Relaxed surfaces of BiOF (Pbcm)

Miller indices refer to the conventional cell with roughly a = 6.2 Å, b = 5.4 Å, c = 5.3 Å. A slab's termination, or an adsorbate's site, needn't be the most stable one. Unless it was free, the lattice is the bulk crystal's, which may come from another functional.

A (100) slab (8 Bi, 8 F and 8 O atoms), relaxed in r2SCAN with the first 8 atoms held:
24
Lattice="5.3117 0 0 0 5.3528 0 0 0 25.0418" pbc="T T F"
Bi 1.328 0.084 10.695
Bi 3.984 2.593 10.695
F 3.984 0.258 11.591
F 1.328 2.419 11.591
F 3.984 2.934 13.451
F 1.328 5.095 13.451
Bi 1.328 2.76 14.347
Bi 3.984 5.269 14.347
F 3.984 2.996 7.301
F 1.328 5.033 7.301
Bi 1.328 2.786 8.125
Bi 3.984 5.244 8.125
O 0 1.338 9.39
O 2.656 1.338 9.39
O 0 4.015 9.435
O 2.656 4.015 9.435
O 0 1.338 15.607
O 2.656 1.338 15.607
O 0 4.015 15.652
O 2.656 4.015 15.652
Bi 1.328 0.109 16.916
Bi 3.984 2.567 16.916
F 3.984 0.319 17.741
F 1.328 2.357 17.741
